Relaxed surfaces of Fe2CoRh (Fm-3m)

Miller indices refer to the conventional cell with roughly a = 5.8 Å. A slab's termination, or an adsorbate's site, needn't be the most stable one. Unless it was free, the lattice is the bulk crystal's, which may come from another functional.

A (110) slab (5 Co, 10 Fe and 5 Rh atoms, net moment 45.5 μB), relaxed in r2SCAN:
20
Lattice="4.1385 0 0 0 5.8527 0 0 0 22.6169" pbc="T T F"
Fe 2.069 1.428 7.128
Fe 2.069 4.425 7.128
Rh 0 2.926 7.248
Co 0 0 7.345
Rh 2.069 0 9.249
Fe 0 1.471 9.225
Co 2.069 2.926 9.241
Fe 0 4.382 9.225
Co 0 0 11.308
Fe 2.069 1.466 11.308
Rh 0 2.926 11.308
Fe 2.069 4.387 11.308
Rh 2.069 0 13.368
Fe 0 1.471 13.392
Co 2.069 2.926 13.375
Fe 0 4.382 13.392
Co 0 0 15.271
Rh 0 2.926 15.369
Fe 2.069 1.428 15.489
Fe 2.069 4.425 15.489

A (331) slab (16 Co, 32 Fe and 16 Rh atoms, net moment 147.1 μB), relaxed in r2SCAN:
64
Lattice="4.1385 0 0 0 18.0391 0 0 0 25.0815" pbc="T T F"
Co 0 17.885 7.375
Fe 0 7.479 7.615
Fe 2.069 16.455 7.595
Rh 2.069 6.109 7.949
Rh 0 15.117 7.978
Fe 0 4.647 8.139
Fe 2.069 13.679 8.173
Co 2.069 3.335 8.661
Co 0 12.358 8.725
Fe 0 1.94 8.783
Fe 2.069 10.953 8.802
Rh 2.069 0.484 9.093
Rh 0 9.516 9.217
Fe 2.069 8.128 9.371
Fe 0 17.068 9.532
Co 0 6.637 9.858
Co 2.069 15.635 9.901
Fe 2.069 5.225 10.185
Fe 0 14.224 10.241
Rh 0 3.796 10.525
Rh 2.069 12.809 10.57
Fe 2.069 2.351 10.822
Fe 0 11.383 10.894
Co 0 0.947 11.179
Co 2.069 9.98 11.205
Fe 0 8.555 11.512
Fe 2.069 17.576 11.493
Rh 2.069 7.145 11.832
Rh 0 16.15 11.897
Fe 0 5.71 12.187
Fe 2.069 14.723 12.237
Co 2.069 4.273 12.513
Co 0 13.292 12.569
Fe 0 2.841 12.845
Fe 2.069 11.854 12.895
Rh 2.069 1.415 13.184
Rh 0 10.419 13.249
Fe 2.069 9.01 13.57
Fe 0 18.027 13.589
Co 0 7.585 13.877
Co 2.069 16.617 13.903
Fe 2.069 6.181 14.188
Fe 0 15.214 14.259
Rh 0 4.755 14.511
Rh 2.069 13.768 14.556
Fe 2.069 3.34 14.841
Fe 0 12.339 14.897
Co 0 1.929 15.181
Co 2.069 10.927 15.224
Fe 2.069 0.497 15.55
Fe 0 9.436 15.71
Rh 2.069 8.048 15.864
Rh 0 17.08 15.989
Fe 0 6.611 16.28
Fe 2.069 15.625 16.299
Co 2.069 5.207 16.356
Co 0 14.229 16.42
Fe 0 3.886 16.909
Fe 2.069 12.917 16.943
Rh 2.069 2.447 17.103
Rh 0 11.455 17.132
Fe 0 1.11 17.486
Fe 2.069 10.085 17.466
Co 2.069 17.719 17.707

A (111) slab (4 Co, 8 Fe and 4 Rh atoms, net moment 36.9 μB), relaxed in r2SCAN with the first 6 atoms held:
16
Lattice="4.1385 0 0 -2.0692 3.584 0 0 0 27.0114" pbc="T T F"
Fe 2.069 1.195 11.394
Rh 0 0 12.239
Fe 0 2.389 13.083
Co 2.069 1.195 13.928
Fe 0 0 14.773
Rh 0 2.389 15.618
Co 0 0 7.432
Fe 0 2.389 8.1
Rh 2.069 1.195 8.831
Fe 0 0 9.717
Co 0 2.389 10.575
Fe 2.069 1.195 16.447
Co 0 0 17.274
Fe 0 2.389 18.26
Rh 2.069 1.195 18.897
Fe 0 0 19.672

A (211) slab (9 Co, 18 Fe and 9 Rh atoms, net moment 83.1 μB), relaxed in r2SCAN:
36
Lattice="4.1385 0 0 0 10.1371 0 0 0 23.8974" pbc="T T F"
Fe 0 2.585 7.241
Rh 0 5.15 7.3
Fe 0 7.722 7.253
Co 0 0.033 7.425
Rh 2.069 1.707 8.324
Fe 2.069 4.232 8.271
Fe 2.069 9.255 8.257
Co 2.069 6.795 8.399
Fe 0 0.846 9.574
Co 0 3.375 9.552
Fe 0 5.922 9.555
Rh 0 8.456 9.6
Fe 2.069 2.516 10.72
Rh 2.069 5.056 10.737
Fe 2.069 7.608 10.756
Co 2.069 10.136 10.771
Rh 0 1.69 11.949
Fe 0 4.215 11.928
Co 0 6.758 11.949
Fe 0 9.301 11.969
Co 2.069 3.38 13.126
Fe 2.069 5.908 13.141
Fe 2.069 0.863 13.177
Rh 2.069 8.46 13.161
Co 0 0.004 14.345
Fe 0 2.533 14.323
Rh 0 5.061 14.297
Fe 0 7.595 14.342
Co 2.069 6.721 15.498
Rh 2.069 1.672 15.574
Fe 2.069 4.261 15.641
Fe 2.069 9.284 15.627
Co 0 3.346 16.473
Fe 0 5.794 16.644
Rh 0 8.367 16.597
Fe 0 0.794 16.657
